Relaxed point defects in Ag2HgGeTeSe3 (Cm)

Each is one defect in a periodic cell, named by the atoms that it adds and removes. Nearby atoms may have rearranged, and its site needn't be the most stable one. Unless it was free, the lattice is the bulk crystal's, which may come from another functional.

Au in place of one Hg atom (Ag12AuGe6Hg5Se18Te6, charge -1), loosely relaxed in r2SCAN+rVV10:
48
Lattice="8.4717 -4.1739 -6.0052 4.3979 -8.3478 6.0854 -4.3979 -8.3478 -6.0854" pbc="T T T"
Au 6.036 -12.061 -8.889
Se 4.209 -8.323 -7.814
Te 3.874 -12.62 -7.493
Ag 4.339 -10.297 -6.122
Ag 4.325 -14.925 -5.995
Ag -0.06 -10.7 -5.917
Ag 4.31 -6.522 -5.944
Se 2.104 -14.768 -4.575
Se 6.412 -14.399 -4.561
Se 6.415 -10.588 -4.567
Se 2.145 -10.198 -4.613
Se 2.078 -6.411 -4.555
Se -2.153 -6.006 -4.607
Se 6.417 -6.025 -4.555
Se 6.422 -18.933 -4.549
Se -2.16 -10.475 -4.401
Ge 10.547 -16.642 -3.099
Ge 6.251 -12.485 -3.132
Hg 1.874 -12.441 -3.102
Ge 1.915 -8.328 -3.125
Hg 6.19 -8.301 -3.065
Ge 10.547 -8.299 -3.12
Ge 6.293 -4.128 -3.085
Hg 6.191 -16.664 -3.045
Hg 10.472 -12.452 -3.015
Hg 1.895 -4.147 -3.025
Se 4.305 -12.517 -1.782
Se -0.066 -8.391 -1.842
Se 4.325 -4.123 -1.752
Se 8.604 -8.4 -1.748
Te -0.355 -12.589 -1.457
Te 3.936 -16.743 -1.435
Te 8.212 -12.571 -1.403
Te 3.936 -8.357 -1.447
Te -0.371 -4.172 -1.428
Ag 0.177 -14.899 0.023
Ag 4.41 -14.42 -0.017
Ag 4.443 -10.668 0.037
Ag 0.148 -10.254 -0.039
Ag 8.729 -10.271 0.037
Ag 0.164 -6.557 -0.041
Ag 4.424 -6.032 -0.011
Ag 0.252 -1.918 0.094
Se 2.223 -10.553 1.483
Se 6.524 -10.234 1.515
Se 2.218 -6.058 1.464
Ge 6.345 -8.324 2.947
Se 4.42 -8.42 4.324

Au in place of one Hg atom (Ag12AuGe6Hg5Se18Te6, atomic moments summing to 0.7 μB), loosely relaxed in r2SCAN+rVV10:
48
Lattice="8.4717 -4.1739 -6.0052 4.3979 -8.3478 6.0854 -4.3979 -8.3478 -6.0854" pbc="T T T"
Au 5.877 -12.531 -9.216
Se 4.189 -8.343 -7.816
Te 3.894 -12.5 -7.485
Ag 4.353 -14.804 -6.039
Ag 0.03 -10.664 -5.995
Ag 4.359 -10.191 -6.015
Ag 4.335 -6.504 -6.004
Se 2.14 -14.781 -4.563
Se -2.164 -10.556 -4.552
Se 2.15 -10.232 -4.558
Se 2.113 -6.44 -4.574
Se 6.442 -18.963 -4.547
Se 6.436 -14.407 -4.532
Se 6.462 -10.605 -4.546
Se -2.147 -6.122 -4.532
Se 6.421 -6.053 -4.521
Hg 6.148 -16.704 -3.071
Ge 10.543 -16.71 -3.083
Hg 1.855 -12.507 -3.089
Ge 6.249 -12.502 -3.1
Ge 1.925 -8.333 -3.105
Hg 6.138 -8.342 -3.057
Ge 10.543 -8.296 -3.067
Hg 1.88 -4.197 -3.059
Ge 6.275 -4.151 -3.066
Hg 10.441 -12.515 -3.048
Se -0.108 -8.336 -1.924
Se 4.302 -12.491 -1.759
Se 8.582 -8.333 -1.72
Se 4.306 -4.141 -1.748
Te 3.944 -16.692 -1.401
Te -0.347 -12.503 -1.404
Te 8.233 -12.524 -1.37
Te 3.926 -8.324 -1.397
Te -0.353 -4.184 -1.408
Ag 0.159 -10.081 -0.052
Ag 0.208 -6.593 -0.059
Ag 0.223 -14.83 0.008
Ag 4.398 -14.348 0.038
Ag 0.172 -1.86 0.021
Ag 4.448 -10.637 0.051
Ag 8.744 -10.193 0.07
Ag 4.443 -5.995 0.051
Se 2.208 -10.617 1.475
Se 6.533 -10.246 1.542
Se 2.223 -6.046 1.5
Ge 6.359 -8.335 2.969
Se 4.402 -8.345 4.306

One interstitial H atom (Ag12Ge6HHg6Se18Te6, charge +1), loosely relaxed in r2SCAN+rVV10:
49
Lattice="8.4717 -4.1739 -6.0052 4.3979 -8.3478 6.0854 -4.3979 -8.3478 -6.0854" pbc="T T T"
Hg 5.818 -12.442 -9.327
Se 4.202 -8.406 -7.855
Te 3.797 -12.515 -7.467
Ag 4.158 -14.928 -6.203
Ag 0.072 -10.683 -6.005
Ag 4.429 -10.229 -6.015
Ag 4.398 -6.63 -6.003
Ag 8.473 -14.819 -5.409
Se 6.485 -18.877 -4.551
Se 2.13 -14.728 -4.55
Se 6.148 -14.319 -4.572
Se -2.174 -10.556 -4.625
Se 2.176 -10.18 -4.605
Se 2.175 -6.341 -4.577
Se -2.068 -6.014 -4.614
Se 6.455 -5.993 -4.57
Se 6.473 -10.546 -4.497
Ge 2.105 -8.263 -3.209
Hg 6.162 -16.601 -3.083
Hg 2.027 -12.455 -3.081
Ge 6.251 -12.443 -3.077
Ge 10.569 -8.269 -3.076
Ge 6.259 -4.086 -3.133
Hg 1.88 -4.024 -3.082
Ge 10.589 -16.674 -3.036
Hg 6.243 -8.207 -3.048
Hg 10.514 -12.349 -2.887
Se 0.032 -8.233 -1.895
Se 4.307 -4.097 -1.81
Se 4.338 -12.442 -1.688
Se 8.639 -8.53 -1.747
Te -0.259 -12.4 -1.5
H 0.151 -9.663 -1.491
Te 3.956 -16.718 -1.419
Te 8.225 -12.636 -1.388
Te 4.001 -8.299 -1.437
Te -0.301 -4.348 -1.419
Ag 0.142 -1.995 -0.105
Ag 0.232 -14.688 0.002
Ag 4.523 -14.434 -0.047
Ag 4.523 -5.954 -0.043
Ag 4.422 -10.571 0.086
Ag 8.754 -10.392 0.113
Ag 0.257 -6.627 0.19
Se 6.527 -10.154 1.508
Se 2.372 -6.004 1.519
Se 2.309 -10.542 1.62
Ge 6.365 -8.272 2.979
Se 4.454 -8.3 4.384

One interstitial H atom (Ag12Ge6HHg6Se18Te6, charge -1), loosely relaxed in r2SCAN+rVV10:
49
Lattice="8.4717 -4.1739 -6.0052 4.3979 -8.3478 6.0854 -4.3979 -8.3478 -6.0854" pbc="T T T"
Hg 5.947 -12.433 -9.223
Se 4.253 -8.597 -7.719
Te 3.782 -12.757 -7.522
Ag 0.057 -10.709 -6.17
Ag 4.403 -10.548 -6.003
Ag 4.325 -6.661 -6.043
Ag 4.346 -15.048 -5.903
Se 6.478 -5.946 -4.76
Se 2.123 -10.304 -4.655
Se 2.056 -14.83 -4.601
Se 6.54 -10.717 -4.593
Se -2.072 -10.586 -4.573
Se 2.123 -6.457 -4.614
Se -2.183 -6.077 -4.604
Se 6.372 -18.922 -4.524
Se 6.407 -14.509 -4.45
Hg 6.314 -8.245 -3.394
Ge 1.971 -8.384 -3.224
Ge 6.223 -4.176 -3.165
Ge 6.255 -12.551 -3.092
Hg 1.882 -12.513 -3.119
Hg 1.737 -4.235 -2.98
Hg 6.302 -16.75 -2.785
Hg 10.471 -12.387 -2.745
Se 0.017 -8.306 -1.93
Se 4.282 -12.535 -1.763
Se 8.607 -8.378 -1.81
Se 4.263 -4.25 -1.834
Te 4.123 -8.401 -1.714
Te -0.529 -4.397 -1.454
Te 3.887 -16.697 -1.448
Te -0.312 -12.625 -1.438
Te 8.161 -12.596 -1.3
Ag -0.085 -10.248 -0.167
Ag 4.39 -6.179 -0.086
Ag 0.317 -2.203 -0.104
Ag 4.406 -14.384 0.048
Ag 4.489 -10.622 -0.018
Ag 8.695 -10.199 0.038
Ag 0.356 -6.631 0.027
Ag 0.13 -14.943 0.09
H 2.26 -8.496 0.317
Se 2.193 -9.777 1.077
Se 6.503 -10.316 1.552
Se 2.328 -6.059 1.571
Ge 1.971 -12.287 2.721
Ge 6.313 -8.377 2.929
Ge 2.129 -4.123 2.924
Se 4.44 -8.473 4.387

One interstitial Cl atom (Ag12ClGe6Hg6Se18Te6, charge -1), loosely relaxed in r2SCAN+rVV10:
49
Lattice="8.4717 -4.1739 -6.0052 4.3979 -8.3478 6.0854 -4.3979 -8.3478 -6.0854" pbc="T T T"
Hg 6.17 -12.275 -9.125
Ge 1.941 -12.164 -9.122
Se 4.051 -8.947 -8.583
Te 3.958 -12.531 -7.456
Ag 3.2 -7.224 -6.834
Ag 4.19 -14.97 -6.09
Ag -0.02 -10.635 -5.858
Ag 8.467 -10.625 -5.857
Ag 8.474 -6.128 -5.878
Ag 4.445 -10.602 -5.712
Cl 5.43 -8.169 -5.706
Se 6.357 -14.197 -4.767
Se 6.318 -18.768 -4.669
Se 2.107 -14.696 -4.525
Se -2.246 -10.543 -4.503
Se 2.127 -10.178 -4.503
Se 6.291 -5.591 -4.531
Se 2.429 -6.384 -4.417
Se 6.541 -10.544 -4.115
Hg 5.965 -16.381 -3.42
Ge 2.016 -8.278 -3.051
Ge 10.565 -8.309 -3.052
Ge 6.399 -12.549 -3.021
Hg 1.99 -12.402 -2.977
Hg 10.568 -12.409 -3.008
Hg 6.178 -7.683 -2.973
Hg 1.975 -3.991 -2.981
Se 8.573 -8.488 -1.76
Se 4.425 -12.708 -1.697
Se 0.07 -8.316 -1.702
Se 4.398 -4.069 -1.659
Te 3.991 -16.798 -1.515
Te -0.318 -4.183 -1.491
Te 8.381 -12.96 -1.357
Te -0.312 -12.632 -1.438
Te 4.039 -8.452 -1.396
Ag 8.622 -10.559 -0.123
Ag 4.865 -14.665 0.02
Ag 4.495 -10.813 0.036
Ag 0.195 -10.329 -0.032
Ag 4.452 -6.103 -0.025
Ag 0.23 -14.931 0.189
Se 2.511 -14.38 1.315
Se 2.293 -10.546 1.45
Se 6.547 -10.159 1.479
Se 2.242 -6.017 1.474
Ge 2.103 -12.505 2.804
Ge 6.354 -8.278 2.957
Se 4.459 -8.383 4.365

One interstitial Cl atom (Ag12ClGe6Hg6Se18Te6, charge +1), loosely relaxed in r2SCAN+rVV10:
49
Lattice="8.4717 -4.1739 -6.0052 4.3979 -8.3478 6.0854 -4.3979 -8.3478 -6.0854" pbc="T T T"
Hg 5.562 -12.29 -9.471
Se 4.156 -8.513 -7.829
Te 3.677 -12.612 -7.528
Ag 0.021 -10.647 -6.312
Ag 4.149 -6.608 -6.11
Ag 4.421 -10.342 -6.008
Ag 4.325 -14.803 -5.879
Se 6.627 -10.699 -4.753
Se 6.29 -5.977 -4.756
Se 2.091 -10.341 -4.742
Se 1.927 -6.418 -4.717
Se -2.065 -10.521 -4.607
Se 6.367 -18.944 -4.528
Se 2.083 -14.821 -4.527
Se 6.483 -14.396 -4.536
Hg 6.891 -8.292 -3.661
Ge 1.591 -8.407 -3.48
Hg 6.131 -16.676 -3.05
Hg 1.885 -12.558 -3.096
Ge 6.34 -12.46 -3.14
Ge -2.17 -12.423 -3.138
Hg 1.787 -4.154 -3.092
Ge 6.113 -4.184 -3.139
Ge 10.513 -16.699 -3.031
Hg 10.574 -12.282 -2.939
Se -0.407 -8.672 -2.208
Se 4.344 -12.038 -1.937
Se 4.193 -4.359 -1.771
Se 8.754 -8.215 -1.735
Cl 5.321 -8.49 -1.468
Te 3.945 -16.524 -1.38
Te 8.264 -12.552 -1.404
Te -0.246 -12.534 -1.37
Te -0.373 -4.459 -1.411
Te 2.634 -8.471 -1.091
Ag 4.375 -13.963 -0.255
Ag 0.315 -7.061 -0.263
Ag 8.804 -10.197 -0.105
Ag 0.088 -14.959 -0.018
Ag 0.254 -10.049 -0.011
Ag 4.455 -6.257 -0.044
Ag 0.195 -2.205 0.055
Ag 4.527 -11.001 0.469
Se 2.235 -14.291 1.353
Se 2.224 -5.957 1.447
Se 2.239 -10.576 1.644
Se 6.72 -10.266 1.596
Ge 6.372 -8.371 3.006
Se 4.445 -8.56 4.379

One interstitial Cl atom (Ag12ClGe6Hg6Se18Te6, atomic moments summing to 0.7 μB), relaxed in r2SCAN+rVV10:
49
Lattice="8.4717 -4.1739 -6.0052 4.3979 -8.3478 6.0854 -4.3979 -8.3478 -6.0854" pbc="T T T"
Hg 6.016 -12.667 -9.117
Se 4.177 -8.025 -8.123
Te 3.83 -12.099 -7.522
Ag 4.063 -14.389 -6.08
Ag 4.16 -9.631 -6.127
Ag 0.183 -10.782 -6.036
Ag 8.46 -10.629 -5.99
Ag 4.471 -6.855 -5.314
Se 6.288 -14.564 -4.823
Se 6.389 -19.017 -4.663
Se 6.167 -10.651 -4.744
Se -2.084 -10.672 -4.631
Se -2.066 -6.164 -4.6
Se 1.986 -14.72 -4.546
Se 2.157 -10.21 -4.489
Se 2.06 -6.402 -4.504
Se 6.701 -6.053 -4.437
Hg 5.879 -16.721 -3.348
Ge 6.25 -12.671 -3.31
Hg 6.063 -8.524 -3.176
Ge 1.894 -8.313 -3.074
Ge 6.249 -4.137 -3.12
Ge 10.412 -8.332 -3.039
Hg 1.925 -4.036 -3.044
Hg 1.871 -12.495 -2.936
Se 4.347 -12.582 -1.842
Se 8.44 -7.929 -1.811
Se -0.047 -8.362 -1.745
Se 4.321 -4.262 -1.748
Te 8.353 -13.637 -1.642
Te -0.455 -12.523 -1.451
Cl 7.87 -11.093 -1.452
Te -0.363 -4.156 -1.494
Te 3.923 -16.789 -1.405
Te 3.916 -8.266 -1.418
Ag 4.742 -10.606 -0.215
Ag 4.5 -14.454 -0.088
Ag 0.312 -1.853 -0.113
Ag 0.199 -10.23 0.039
Ag 0.236 -14.751 0.055
Ag 4.173 -6.026 0.224
Ag 8.831 -9.365 0.301
Se 2.432 -10.736 1.206
Se 6.591 -10.147 1.544
Se 1.981 -6.155 1.619
Ge 2.178 -12.518 2.757
Hg 2.124 -8.606 2.857
Ge 6.331 -8.275 2.979
Se 4.393 -8.262 4.316

One interstitial Cu atom (Ag12CuGe6Hg6Se18Te6, charge +1), loosely relaxed in r2SCAN+rVV10:
49
Lattice="8.4717 -4.1739 -6.0052 4.3979 -8.3478 6.0854 -4.3979 -8.3478 -6.0854" pbc="T T T"
Hg 6.129 -12.563 -9.043
Se 4.202 -8.15 -7.845
Te 3.835 -12.531 -7.498
Ag 4.239 -10.121 -6.226
Ag 0.144 -10.747 -6.097
Ag 4.363 -6.299 -6.002
Ag 4.288 -14.771 -5.841
Ag 8.539 -10.606 -5.662
Se 6.365 -18.935 -4.655
Se 6.549 -5.955 -4.671
Se 2.036 -14.813 -4.608
Se 6.526 -14.589 -4.632
Se -2.052 -10.57 -4.641
Se 2.166 -10.249 -4.589
Se 2.159 -6.434 -4.598
Se -2.21 -6.099 -4.564
Se 6.221 -10.755 -4.509
Ge 6.211 -12.749 -3.181
Ge 1.936 -8.337 -3.175
Ge 6.282 -4.098 -3.17
Hg 6.184 -16.778 -3.055
Ge 10.546 -16.689 -3.096
Hg 1.956 -12.517 -3.106
Hg 5.909 -7.868 -3.105
Hg 1.863 -4.183 -3.066
Cu 7.656 -9.974 -2.81
Se 8.686 -8.096 -1.886
Se 4.324 -12.709 -1.762
Se 0.047 -8.149 -1.766
Se 4.334 -4.211 -1.839
Te 8.257 -12.388 -1.55
Te 3.952 -16.773 -1.451
Te -0.263 -12.471 -1.468
Te 3.882 -8.527 -1.425
Te -0.367 -4.251 -1.438
Ag 4.439 -6.153 -0.157
Ag 0.243 -10.094 -0.127
Ag 8.685 -9.964 -0.066
Ag 0.337 -1.964 -0.147
Ag 0.151 -14.767 -0.004
Ag 4.543 -10.863 0.023
Ag 4.391 -14.526 0.108
Se 2.286 -10.663 1.407
Se 6.572 -10.279 1.496
Se 2.333 -6.07 1.471
Hg 2.139 -8.452 2.934
Ge 6.383 -8.367 2.921
Ge 2.235 -4.128 2.856
Se 4.468 -8.335 4.316

One interstitial Cu atom (Ag12CuGe6Hg6Se18Te6, charge -1), relaxed in r2SCAN+rVV10:
49
Lattice="8.4717 -4.1739 -6.0052 4.3979 -8.3478 6.0854 -4.3979 -8.3478 -6.0854" pbc="T T T"
Hg 5.821 -12.546 -9.188
Se 4.134 -8.184 -7.846
Te 3.781 -12.514 -7.32
Ag 4.338 -10.06 -6.082
Ag 0.257 -10.869 -5.992
Ag 4.398 -15.022 -5.906
Ag 4.452 -6.598 -5.802
Se 6.496 -18.906 -4.55
Se -2.035 -10.577 -4.612
Se 2.158 -14.766 -4.544
Se 6.534 -14.629 -4.548
Se 6.419 -10.757 -4.486
Se 2.218 -10.236 -4.457
Se 2.127 -6.426 -4.518
Se -2.136 -6.094 -4.54
Se 6.605 -5.934 -4.53
Hg 5.495 -8.26 -3.574
Hg 10.292 -12.578 -3.163
Hg 1.649 -4.12 -3.165
Hg 5.94 -16.776 -3.073
Ge 10.494 -16.676 -3.065
Ge 6.207 -12.738 -3.117
Hg 1.747 -12.529 -3.055
Ge 6.283 -4.09 -3.079
Ge 1.859 -8.323 -3.048
Cu 7.565 -10.232 -2.422
Se 8.502 -8.122 -1.973
Se 4.261 -4.15 -1.867
Se 4.259 -12.572 -1.762
Se -0.133 -8.33 -1.809
Te -0.427 -12.517 -1.368
Te -0.436 -4.232 -1.364
Te 3.847 -16.794 -1.312
Te 8.179 -12.52 -1.321
Te 3.813 -8.353 -1.309
Ag 4.55 -5.959 -0.058
Ag 0.318 -1.869 -0.085
Ag 0.264 -14.91 -0.022
Ag 4.47 -14.438 0.012
Ag 4.676 -10.701 -0.029
Ag 0.308 -10.124 -0.006
Ag 8.885 -9.929 -0.041
Ag 0.211 -6.602 0.107
Se 2.382 -10.626 1.457
Se 6.671 -10.23 1.528
Se 2.332 -6.084 1.493
Ge 2.108 -4.144 2.884
Ge 6.338 -8.332 2.97
Se 4.354 -8.363 4.231

One interstitial Cu atom (Ag12CuGe6Hg6Se18Te6, atomic moments summing to 0.6 μB), loosely relaxed in r2SCAN+rVV10:
49
Lattice="8.4717 -4.1739 -6.0052 4.3979 -8.3478 6.0854 -4.3979 -8.3478 -6.0854" pbc="T T T"
Hg 5.904 -12.542 -9.093
Se 4.151 -8.192 -7.826
Te 3.756 -12.513 -7.371
Ag 4.372 -10.076 -6.089
Ag 0.203 -10.791 -6.02
Ag 4.333 -14.912 -5.876
Ag 4.363 -6.499 -5.839
Se 6.41 -18.956 -4.605
Se 2.094 -14.785 -4.56
Se 6.507 -14.63 -4.572
Se -2.037 -10.559 -4.602
Se 2.083 -6.43 -4.551
Se 6.557 -5.998 -4.588
Se 6.405 -10.772 -4.505
Se 2.213 -10.244 -4.519
Se -2.168 -6.103 -4.535
Hg 5.691 -8.173 -3.364
Ge 10.508 -16.682 -3.07
Ge 6.19 -12.757 -3.141
Hg 10.426 -12.58 -3.053
Hg 1.817 -12.518 -3.064
Ge 1.87 -8.339 -3.11
Hg 1.751 -4.152 -3.077
Ge 6.253 -4.132 -3.118
Hg 6.067 -16.816 -3.048
Cu 7.603 -10.127 -2.55
Se 8.571 -8.089 -1.941
Se 4.27 -12.576 -1.762
Se -0.086 -8.331 -1.798
Se 4.271 -4.175 -1.836
Te 3.889 -16.782 -1.366
Te -0.38 -12.527 -1.389
Te 8.173 -12.466 -1.385
Te -0.425 -4.244 -1.371
Te 3.809 -8.399 -1.343
Ag 4.482 -6.021 -0.06
Ag 0.336 -1.928 -0.073
Ag 0.209 -14.873 0.02
Ag 4.401 -14.445 0.015
Ag 4.593 -10.734 0.023
Ag 0.267 -10.159 -0.014
Ag 8.767 -9.911 -0.04
Ag 0.207 -6.575 0.11
Se 2.329 -10.625 1.472
Se 6.617 -10.257 1.529
Se 2.313 -6.087 1.504
Ge 2.152 -4.135 2.875
Ge 6.343 -8.349 2.955
Se 4.398 -8.376 4.297

One interstitial Mg atom (Ag12Ge6Hg6MgSe18Te6, charge +2), relaxed in r2SCAN+rVV10:
49
Lattice="8.4717 -4.1739 -6.0052 4.3979 -8.3478 6.0854 -4.3979 -8.3478 -6.0854" pbc="T T T"
Hg 6.026 -12.383 -9.148
Se 4.173 -8.135 -7.903
Te 3.826 -12.482 -7.51
Ag 0.167 -10.781 -6.157
Ag 4.265 -10.068 -6.232
Ag 4.386 -6.557 -5.851
Ag 4.16 -14.709 -5.842
Se 6.425 -14.493 -4.654
Se 6.579 -5.879 -4.673
Se 6.332 -18.886 -4.61
Se 1.92 -14.717 -4.585
Se -1.999 -10.485 -4.639
Se 2.166 -10.197 -4.647
Se 6.244 -10.658 -4.522
Se 2.139 -6.375 -4.55
Ge 6.15 -12.657 -3.193
Ge -2.2 -12.324 -3.187
Ge 1.914 -8.316 -3.193
Hg 6.111 -16.667 -3.076
Ge 10.527 -16.65 -3.128
Hg 1.878 -12.364 -3.121
Mg 8.324 -10.256 -3.123
Hg 1.873 -4.034 -3.069
Ge 6.244 -4.044 -3.129
Hg 10.62 -12.728 -2.978
Hg 5.75 -7.651 -3.041
Se -0.028 -8.435 -1.865
Se 8.602 -8.079 -1.852
Se 4.266 -12.7 -1.795
Se 4.297 -4.298 -1.806
Te -0.303 -12.595 -1.455
Te 8.21 -12.532 -1.474
Te -0.38 -4.246 -1.492
Te 3.906 -16.775 -1.449
Te 3.847 -8.613 -1.434
Ag 8.698 -10.062 -0.112
Ag -0.02 -6.598 -0.072
Ag 4.276 -6.286 -0.095
Ag 0.383 -2.023 -0.117
Ag 0.201 -10.271 -0.05
Ag 0.101 -14.907 0.068
Ag 4.45 -14.537 0.052
Ag 4.602 -10.952 0.051
Se 2.211 -14.36 1.428
Se 2.314 -10.628 1.38
Se 6.584 -10.194 1.475
Se 2.075 -6.014 1.538
Ge 6.354 -8.288 2.905
Se 4.455 -8.386 4.331

One interstitial Mg atom (Ag12Ge6Hg6MgSe18Te6), loosely relaxed in r2SCAN+rVV10:
49
Lattice="8.4717 -4.1739 -6.0052 4.3979 -8.3478 6.0854 -4.3979 -8.3478 -6.0854" pbc="T T T"
Hg 5.891 -12.583 -9.175
Ge 1.944 -12.338 -9.113
Se 4.229 -8.392 -7.771
Te 3.825 -12.418 -7.327
Ag 4.549 -14.83 -6.19
Ag -0.161 -10.727 -5.97
Ag 4.336 -10.141 -5.804
Ag 4.311 -6.626 -5.803
Se 2.314 -14.833 -4.701
Se -2.446 -10.764 -4.595
Se -1.987 -6.14 -4.555
Se 6.461 -18.835 -4.509
Se 6.522 -14.563 -4.541
Se 6.562 -10.662 -4.482
Se 1.943 -10.233 -4.518
Se 2.003 -6.459 -4.476
Se 6.499 -5.876 -4.488
Mg 7.933 -8.129 -4.306
Hg 5.022 -8.36 -3.64
Hg 1.942 -12.637 -3.217
Hg 10.451 -12.616 -3.188
Ge 10.49 -16.711 -3.134
Ge 6.461 -12.636 -3.144
Hg 1.962 -4.133 -3.102
Ge -2.097 -12.6 -3.044
Ge 1.696 -8.362 -3.007
Hg 6.186 -16.671 -2.925
Se 4.428 -12.479 -1.929
Se 8.702 -8.423 -1.809
Se 4.351 -4.199 -1.754
Se -0.243 -8.295 -1.68
Te -0.331 -4.017 -1.501
Te 3.914 -16.723 -1.376
Te 8.368 -12.725 -1.36
Te -0.127 -12.584 -1.369
Te 3.587 -8.437 -1.208
Ag -0.126 -1.508 -0.299
Ag 4.526 -14.302 -0.137
Ag 8.85 -10.364 -0.077
Ag 4.68 -10.769 -0.042
Ag 0.234 -10.199 0.001
Ag 0.213 -6.303 -0.033
Ag 4.596 -6.122 -0.048
Ag 0.264 -14.97 0.221
Se 2.374 -10.67 1.384
Se 6.669 -10.256 1.481
Se 2.347 -6.076 1.47
Ge 6.456 -8.331 2.88
Se 4.447 -8.017 4.061

One interstitial Mg atom (Ag12Ge6Hg6MgSe18Te6, charge +1, atomic moments summing to 0.6 μB), loosely relaxed in r2SCAN+rVV10:
49
Lattice="8.4717 -4.1739 -6.0052 4.3979 -8.3478 6.0854 -4.3979 -8.3478 -6.0854" pbc="T T T"
Hg 5.865 -12.451 -9.201
Se 4.131 -8.164 -7.925
Te 3.763 -12.515 -7.436
Ag 4.283 -10.07 -6.234
Ag 0.246 -10.751 -6.137
Ag 4.452 -6.599 -5.868
Ag 4.271 -14.816 -5.841
Se -1.984 -10.48 -4.662
Se 6.386 -18.932 -4.596
Se 1.995 -14.745 -4.6
Se 6.49 -14.506 -4.62
Se 2.206 -10.23 -4.571
Se 2.158 -6.414 -4.58
Se -2.084 -6.05 -4.605
Se 6.587 -5.983 -4.598
Se 6.31 -10.628 -4.537
Hg 5.63 -8.04 -3.293
Ge 6.14 -12.654 -3.168
Ge -2.204 -12.324 -3.198
Ge 1.86 -8.325 -3.157
Hg 1.753 -4.135 -3.152
Hg 6.002 -16.713 -3.144
Ge 10.511 -16.673 -3.106
Hg 1.75 -12.462 -3.134
Mg 8.387 -10.299 -3.119
Ge 6.218 -4.12 -3.127
Hg 10.522 -12.717 -3.019
Se -0.117 -8.37 -1.883
Se 8.585 -8.094 -1.904
Se 4.223 -12.561 -1.81
Se 4.244 -4.213 -1.835
Te 3.879 -16.726 -1.401
Te -0.376 -12.562 -1.382
Te 8.174 -12.522 -1.402
Te -0.406 -4.143 -1.434
Te 3.758 -8.521 -1.35
Ag 0.255 -10.182 -0.088
Ag 8.776 -10.013 -0.115
Ag 0.092 -6.537 -0.092
Ag 4.391 -6.154 -0.145
Ag 0.361 -1.858 -0.091
Ag 4.515 -14.404 -0.032
Ag 0.209 -14.896 0.132
Ag 4.635 -10.874 0.099
Se 2.314 -10.643 1.401
Se 6.648 -10.215 1.509
Se 2.155 -6.039 1.542
Ge 6.335 -8.306 2.925
Se 4.406 -8.3 4.301

One interstitial Na atom (Ag12Ge6Hg6NaSe18Te6, charge +1), relaxed in r2SCAN+rVV10:
49
Lattice="8.4717 -4.1739 -6.0052 4.3979 -8.3478 6.0854 -4.3979 -8.3478 -6.0854" pbc="T T T"
Hg 6.033 -12.454 -9.098
Se 4.178 -8.549 -7.771
Te 3.79 -12.615 -7.502
Ag 4.283 -14.968 -6.062
Ag 0.005 -10.708 -6.052
Ag 4.31 -6.669 -6.024
Ag 8.532 -10.694 -5.91
Ag 4.385 -10.397 -5.945
Se 6.422 -5.808 -4.747
Se 6.507 -18.82 -4.557
Se 2.123 -14.765 -4.59
Se 6.386 -14.54 -4.632
Se -2.177 -10.577 -4.582
Se 2.098 -10.265 -4.605
Se 2.116 -6.46 -4.612
Se -2.117 -6.064 -4.611
Se 6.413 -10.621 -4.42
Ge 6.234 -12.654 -3.229
Ge 1.912 -8.36 -3.192
Ge 10.529 -8.345 -3.151
Ge 10.475 -16.708 -3.081
Hg 10.496 -12.382 -3.07
Hg 1.82 -4.233 -3.092
Ge 6.253 -4.007 -3.149
Hg 6.164 -16.64 -2.95
Hg 1.917 -12.485 -3.041
Hg 6.076 -7.616 -2.965
Se 4.348 -12.437 -1.751
Se 8.551 -8.426 -1.813
Se 0.002 -8.291 -1.81
Se 4.281 -4.142 -1.849
Te -0.384 -12.678 -1.514
Te 8.245 -12.713 -1.477
Na 6.345 -10.236 -1.535
Te -0.403 -4.226 -1.468
Te 3.884 -16.713 -1.42
Te 3.89 -8.369 -1.429
Ag 0.036 -10.322 -0.245
Ag 0.231 -1.942 -0.098
Ag 0.251 -14.977 0.014
Ag 4.446 -14.36 -0.049
Ag 8.835 -10.377 0.035
Ag 4.495 -5.989 -0.049
Ag 4.189 -10.645 0.366
Se 2.247 -6.032 1.373
Se 1.943 -10.601 1.515
Se 6.533 -10.275 1.469
Ge 6.367 -8.334 2.889
Se 4.418 -8.396 4.225

One interstitial Na atom (Ag12Ge6Hg6NaSe18Te6, charge -1), loosely relaxed in r2SCAN+rVV10:
49
Lattice="8.4717 -4.1739 -6.0052 4.3979 -8.3478 6.0854 -4.3979 -8.3478 -6.0854" pbc="T T T"
Hg 5.891 -12.596 -9.083
Se 4.257 -8.31 -7.617
Te 3.76 -12.515 -7.332
Ag 0.113 -10.601 -6.198
Ag 4.561 -14.951 -6.018
Ag 4.423 -10.284 -5.889
Ag 4.38 -6.275 -5.877
Se 2.229 -14.833 -4.687
Se -2.042 -10.585 -4.6
Se 2.022 -6.486 -4.556
Se 6.56 -18.837 -4.469
Se 6.597 -14.739 -4.484
Se 6.579 -10.868 -4.537
Se 2.063 -10.291 -4.524
Se -2.158 -6.112 -4.528
Se 6.57 -5.92 -4.473
Hg 5.033 -8.281 -3.916
Ge 6.428 -12.779 -3.195
Hg 1.859 -12.633 -3.175
Hg 10.436 -12.429 -3.222
Ge 10.46 -16.676 -3.076
Ge 1.783 -8.393 -3.061
Hg 1.766 -4.241 -3.07
Ge 6.296 -4.075 -3.103
Hg 6.233 -16.811 -2.749
Se 4.425 -12.427 -1.917
Se 8.611 -8.195 -1.942
Na 6.42 -9.913 -1.771
Se 4.293 -4.172 -1.825
Se -0.16 -8.275 -1.743
Te 3.871 -16.559 -1.368
Te -0.298 -12.679 -1.448
Te 8.338 -12.459 -1.381
Te -0.424 -4.074 -1.406
Te 3.637 -8.55 -1.217
Ag 0.186 -10.286 -0.177
Ag 4.62 -6.195 -0.247
Ag 0.27 -15.095 -0.013
Ag 4.383 -14.103 0.024
Ag 9.063 -9.866 -0.018
Ag 0.275 -6.378 0.007
Ag 0.246 -1.713 0.055
Ag 4.547 -11.019 0.342
Se 2.217 -10.598 1.435
Se 2.419 -6.01 1.39
Se 6.763 -10.297 1.468
Ge 6.427 -8.368 2.863
Ge 2.159 -4.158 2.885
Se 4.438 -8.43 4.119
